Relaxed surfaces of PdIn (Pm-3m)

Miller indices refer to the conventional cell with roughly a = 3.2 Å. A slab's termination, or an adsorbate's site, needn't be the most stable one. Unless it was free, the lattice is the bulk crystal's, which may come from another functional.

A (110) slab (7 In and 7 Pd atoms), relaxed in r2SCAN:
14
Lattice="3.2673 0 0 0 4.6206 0 0 0 28.2018" pbc="T T F"
In 1.634 2.31 7.026
Pd 0 0 7.286
In 1.634 0 9.461
Pd 0 2.31 9.56
Pd 0 0 11.778
In 1.634 2.31 11.812
In 1.634 0 14.101
Pd 0 2.31 14.101
Pd 0 0 16.424
In 1.634 2.31 16.39
Pd 0 2.31 18.642
In 1.634 0 18.741
Pd 0 0 20.916
In 1.634 2.31 21.176

A (211) slab (24 In and 24 Pd atoms), relaxed in r2SCAN:
48
Lattice="5.6591 0 0 0 9.2412 0 0 0 30.3463" pbc="T T F"
In 2.919 0 7.271
Pd 0.043 0 7.577
In 1.048 2.378 8.341
In 1.048 6.864 8.341
Pd 3.866 2.205 8.667
Pd 3.866 7.036 8.667
In 4.779 4.621 9.555
Pd 1.975 4.621 9.695
In 4.735 0 10.046
Pd 1.887 0 10.052
Pd 0.048 2.387 11.159
In 2.849 2.351 11.175
Pd 0.048 6.854 11.159
In 2.849 6.89 11.175
In 1.039 4.621 12.435
Pd 3.9 4.621 12.42
In 0.858 0 12.584
Pd 3.648 0 12.649
In 4.712 2.32 13.824
In 4.712 6.922 13.824
Pd 1.868 2.309 13.85
Pd 1.868 6.932 13.85
Pd 0.098 4.621 15.118
In 2.907 4.621 15.086
Pd 5.561 0 15.228
In 2.752 0 15.26
In 0.947 2.301 16.523
Pd 3.791 2.311 16.496
In 0.947 6.94 16.523
Pd 3.791 6.93 16.496
Pd 2.011 4.621 17.697
In 4.801 4.621 17.762
Pd 1.759 0 17.927
In 4.62 0 17.911
Pd 5.611 2.233 19.187
In 2.81 2.27 19.171
In 2.81 6.972 19.171
Pd 5.611 7.008 19.187
In 0.924 4.621 20.3
Pd 3.772 4.621 20.294
Pd 3.684 0 20.651
In 0.88 0 20.792
Pd 1.793 2.415 21.679
Pd 1.793 6.826 21.679
In 4.611 2.243 22.005
In 4.611 6.998 22.005
Pd 5.616 4.621 22.769
In 2.74 4.621 23.075

A (221) slab (28 In and 28 Pd atoms), relaxed in r2SCAN:
56
Lattice="7.3058 0 0 -2.9223 8.767 0 0 0 29.5872" pbc="T T F"
In 0.786 0.224 7.354
Pd 1.609 2.792 8.044
Pd 0.066 7.391 7.985
In 3.811 1.209 8.054
In 2.114 5.52 8.097
Pd 2.904 8.172 8.753
Pd 4.216 3.816 8.957
In 5.098 6.421 9.124
In 6.502 2.251 9.162
Pd -0.041 4.849 9.842
Pd 1.535 0.492 10.054
In 0.758 7.532 10.5
In 2.149 3.157 10.59
Pd 4.393 1.462 11.022
Pd 2.956 5.838 10.954
In 3.659 8.518 11.406
In 5.13 4.14 11.531
Pd -1.472 6.83 12.046
Pd -0.065 2.4 12.093
In 0.702 5.101 12.571
In 2.217 0.734 12.695
Pd 1.508 7.783 13.161
Pd 2.928 3.424 13.25
In 5.102 1.703 13.715
In 3.667 6.076 13.651
Pd 4.359 8.735 14.17
Pd -1.454 4.389 14.317
In 0.715 2.665 14.81
In -0.715 7.076 14.777
Pd 1.454 5.352 15.27
Pd 2.947 1.006 15.418
In 3.638 3.665 15.936
In 2.204 8.038 15.873
Pd 4.378 6.317 16.337
Pd 5.798 1.958 16.427
In 0.706 0.24 16.892
In -0.702 4.64 17.016
Pd 1.472 2.911 17.542
Pd 0.065 7.341 17.494
In 2.176 5.602 18.056
In 3.647 1.223 18.182
Pd 4.35 3.903 18.633
Pd 2.913 8.279 18.565
In -2.149 6.584 18.997
In 6.548 2.209 19.087
Pd 1.387 0.482 19.533
Pd 0.041 4.892 19.745
In 0.803 7.491 20.425
In 2.207 3.32 20.464
Pd 3.09 5.925 20.63
Pd 4.402 1.569 20.834
In 5.192 4.221 21.49
Pd -1.609 6.949 21.543
In 3.495 8.532 21.533
Pd -0.066 2.35 21.602
In 2.137 0.75 22.233

A (111) slab (16 In and 16 Pd atoms), relaxed in r2SCAN:
32
Lattice="4.6206 0 0 0 8.0031 0 0 0 29.4308" pbc="T T F"
Pd 0 0.005 7.585
In 0 2.662 7.997
In 2.31 6.657 7.959
Pd 0 5.325 9.004
Pd 2.31 1.32 9.072
In 2.31 4.021 9.835
In 0 7.963 10.168
Pd 0 2.712 10.852
Pd 2.31 6.596 10.991
In 2.31 1.352 11.826
In 0 5.295 11.871
Pd 2.31 3.995 12.889
Pd 0 7.979 12.942
In 0 2.676 13.717
In 2.31 6.646 13.743
Pd 2.31 1.352 14.635
Pd 0 5.317 14.796
In 0 0.023 15.688
In 2.31 3.993 15.714
Pd 0 2.675 16.542
Pd 2.31 6.693 16.489
In 2.31 1.375 17.56
In 0 5.317 17.605
Pd 0 0.073 18.44
Pd 2.31 3.957 18.578
In 2.31 6.71 19.263
In 0 2.648 19.596
Pd 2.31 1.344 20.426
Pd 0 5.35 20.359
In 2.31 4.007 21.434
In 0 0.013 21.472
Pd 2.31 6.664 21.846
